Relaxed structures: P63/mmc WS2(0001) on Cmc21 Al4CO4(010)

6 cells of WS2(0001) on 1 of Al4CO4(010), with [1-100] along [100]; the film is strained by +4.5% and −4.5% in the plane and +0.5% along its normal. The learned potential PET-MAD placed the film on the substrate, for up to three pairs of terminations. DFT then relaxed up to 6 Å on each side of the interface, with the rest of the substrate held and the rest of the film rigid, and the same atoms of each slab alone.

The interface (40 Al, 10 C, 40 O, 48 S and 24 W atoms), relaxed in r2SCAN+rVV10:
162
Lattice="5.7319 0 0 0 9.0732 0 0 0 60.48" pbc="T T F"
O 2.862 0.694 7.489
C 5.728 2.744 8.003
Al 1.529 1.727 8.268
Al 4.195 1.728 8.267
Al 2.863 8.577 8.944
O 2.862 2.646 9.098
Al 0.001 4.031 9.31
O 1.36 0.247 9.37
O 4.367 0.248 9.37
O 2.864 7.087 9.92
O 1.375 4.737 10.211
O 4.356 4.735 10.212
Al 5.729 9.025 10.379
Al 2.865 3.7 10.487
Al 1.549 6.362 10.995
Al 4.18 6.361 10.995
O 5.731 1.394 11.43
C 5.729 7.387 11.395
O 2.864 5.92 12.202
C 2.865 2.945 12.282
Al 1.32 1.898 12.574
Al 4.411 1.9 12.575
Al 0 8.337 13.095
O 1.462 0.299 13.398
O 4.27 0.299 13.398
Al 2.866 4.527 13.44
O 0 2.708 13.462
O 1.462 4.835 14.519
O 4.27 4.835 14.519
O 0 7.245 14.455
Al 2.866 9.064 14.477
Al 0 3.8 14.822
Al 1.311 6.432 15.36
Al 4.421 6.432 15.36
O 2.866 1.405 15.607
C 2.866 7.48 15.615
C 0 2.943 16.552
O 0 5.942 16.56
Al 1.555 1.895 16.807
Al 4.177 1.895 16.807
Al 2.866 8.337 17.345
O 1.404 0.299 17.648
O 4.327 0.299 17.648
O 2.866 2.708 17.712
Al 0 4.527 17.69
O 2.866 7.245 18.705
Al 0 9.064 18.727
O 1.404 4.835 18.769
O 4.327 4.835 18.769
Al 2.866 3.8 19.072
Al 1.555 6.432 19.61
Al 4.177 6.432 19.61
O 0 1.405 19.857
C 0 7.48 19.865
C 2.866 2.943 20.802
O 2.866 5.942 20.81
Al 1.311 1.895 21.057
Al 4.421 1.895 21.057
Al 0 8.337 21.595
O 1.462 0.299 21.898
O 4.27 0.299 21.898
Al 2.866 4.527 21.94
O 0 2.708 21.962
O 1.462 4.835 23.019
O 4.27 4.835 23.019
O 0 7.245 22.955
Al 2.866 9.064 22.977
Al 5.731 3.782 23.322
Al 1.316 6.432 23.843
Al 4.414 6.433 23.842
C 2.865 7.481 24.138
O 2.859 1.385 24.214
C 5.724 2.842 25.022
O 5.731 5.915 24.98
Al 1.545 1.825 25.427
Al 4.169 1.829 25.429
Al 2.857 8.243 25.932
Al 5.721 4.479 26.035
O 1.371 0.206 26.216
O 4.339 0.21 26.22
O 2.855 2.552 26.501
O 4.35 4.776 27.035
O 1.346 4.771 27.053
Al 5.72 8.565 27.09
O 2.85 7.166 27.302
Al 2.851 4.032 27.483
Al 4.181 6.25 28.13
Al 1.525 6.254 28.142
C 5.716 7.268 28.388
O 2.854 5.224 28.905
S 1.699 0.783 31.322
S 4.563 2.296 31.319
S 1.696 3.797 31.33
S 4.591 5.32 31.341
S 1.711 6.841 31.336
S 4.564 8.351 31.324
W 3.586 0.783 32.891
W 0.72 2.294 32.891
W 3.588 3.809 32.887
W 0.733 5.321 32.892
W 3.597 6.836 32.892
W 0.717 8.346 32.885
S 1.699 0.782 34.449
S 4.565 2.297 34.448
S 1.705 3.805 34.452
S 4.575 5.32 34.452
S 1.708 6.837 34.452
S 4.569 8.347 34.455
S 5.667 0.784 37.637
S 2.801 2.296 37.637
S 5.667 3.808 37.637
S 2.801 5.32 37.637
S 5.667 6.833 37.637
S 2.801 8.345 37.637
W 3.776 0.785 39.201
W 0.91 2.297 39.201
W 3.776 3.809 39.201
W 0.91 5.321 39.201
W 3.776 6.834 39.201
W 0.91 8.346 39.201
S 5.667 0.785 40.764
S 2.801 2.297 40.764
S 5.667 3.809 40.764
S 2.801 5.321 40.764
S 5.667 6.833 40.764
S 2.801 8.346 40.764
S 3.776 0.787 43.875
S 0.91 2.3 43.875
S 3.776 3.812 43.875
S 0.91 5.324 43.875
S 3.776 6.836 43.875
S 0.91 8.348 43.875
W 5.667 0.787 45.439
W 2.801 2.299 45.439
W 5.667 3.811 45.439
W 2.801 5.324 45.439
W 5.667 6.836 45.439
W 2.801 8.348 45.439
S 3.774 0.787 47.002
S 0.908 2.299 47.002
S 3.774 3.811 47.002
S 0.908 5.324 47.002
S 3.774 6.836 47.002
S 0.908 8.348 47.002
S 5.635 0.779 50.075
S 2.768 2.291 50.075
S 5.635 3.803 50.075
S 2.768 5.316 50.075
S 5.635 6.828 50.075
S 2.768 8.34 50.075
W 3.745 0.779 51.639
W 0.879 2.291 51.639
W 3.745 3.803 51.639
W 0.879 5.315 51.639
W 3.745 6.828 51.639
W 0.879 8.34 51.639
S 5.64 0.778 53.203
S 2.774 2.291 53.203
S 5.64 3.803 53.203
S 2.774 5.315 53.203
S 5.64 6.827 53.203
S 2.774 8.339 53.203

The strained slab of P63/mmc WS2(0001) alone (48 S and 24 W atoms), relaxed in r2SCAN+rVV10:
72
Lattice="5.7319 0 0 0 9.0732 0 0 0 35.84" pbc="T T F"
S 1.656 0.778 7.014
S 4.521 2.29 7.014
S 1.655 3.803 7.014
S 4.521 5.315 7.014
S 1.655 6.827 7.014
S 4.521 8.339 7.014
W 3.542 0.778 8.576
W 0.676 2.291 8.575
W 3.541 3.803 8.575
W 0.676 5.315 8.575
W 3.541 6.827 8.575
W 0.676 8.339 8.575
S 1.655 0.778 10.134
S 4.521 2.291 10.134
S 1.655 3.803 10.134
S 4.521 5.315 10.134
S 1.655 6.827 10.134
S 4.521 8.339 10.134
S 5.564 0.781 13.21
S 2.699 2.293 13.21
S 5.564 3.805 13.21
S 2.699 5.318 13.21
S 5.564 6.83 13.21
S 2.699 8.342 13.21
W 3.674 0.782 14.774
W 0.808 2.294 14.774
W 3.674 3.806 14.774
W 0.808 5.319 14.774
W 3.674 6.831 14.774
W 0.808 8.343 14.774
S 5.565 0.782 16.337
S 2.699 2.294 16.337
S 5.565 3.806 16.337
S 2.699 5.318 16.337
S 5.565 6.831 16.337
S 2.699 8.343 16.337
S 3.674 0.785 19.448
S 0.808 2.297 19.448
S 3.674 3.809 19.448
S 0.808 5.321 19.448
S 3.674 6.833 19.448
S 0.808 8.346 19.448
W 5.565 0.784 21.012
W 2.699 2.296 21.012
W 5.565 3.809 21.012
W 2.699 5.321 21.012
W 5.565 6.833 21.012
W 2.699 8.345 21.012
S 3.672 0.784 22.576
S 0.806 2.296 22.576
S 3.672 3.809 22.576
S 0.806 5.321 22.576
S 3.672 6.833 22.576
S 0.806 8.345 22.576
S 5.532 0.776 25.648
S 2.667 2.288 25.648
S 5.532 3.8 25.648
S 2.667 5.313 25.648
S 5.532 6.825 25.648
S 2.667 8.337 25.648
W 3.643 0.776 27.212
W 0.777 2.288 27.212
W 3.643 3.8 27.212
W 0.777 5.313 27.212
W 3.643 6.825 27.212
W 0.777 8.337 27.212
S 5.538 0.776 28.776
S 2.672 2.288 28.776
S 5.538 3.8 28.776
S 2.672 5.312 28.776
S 5.538 6.824 28.776
S 2.672 8.337 28.776
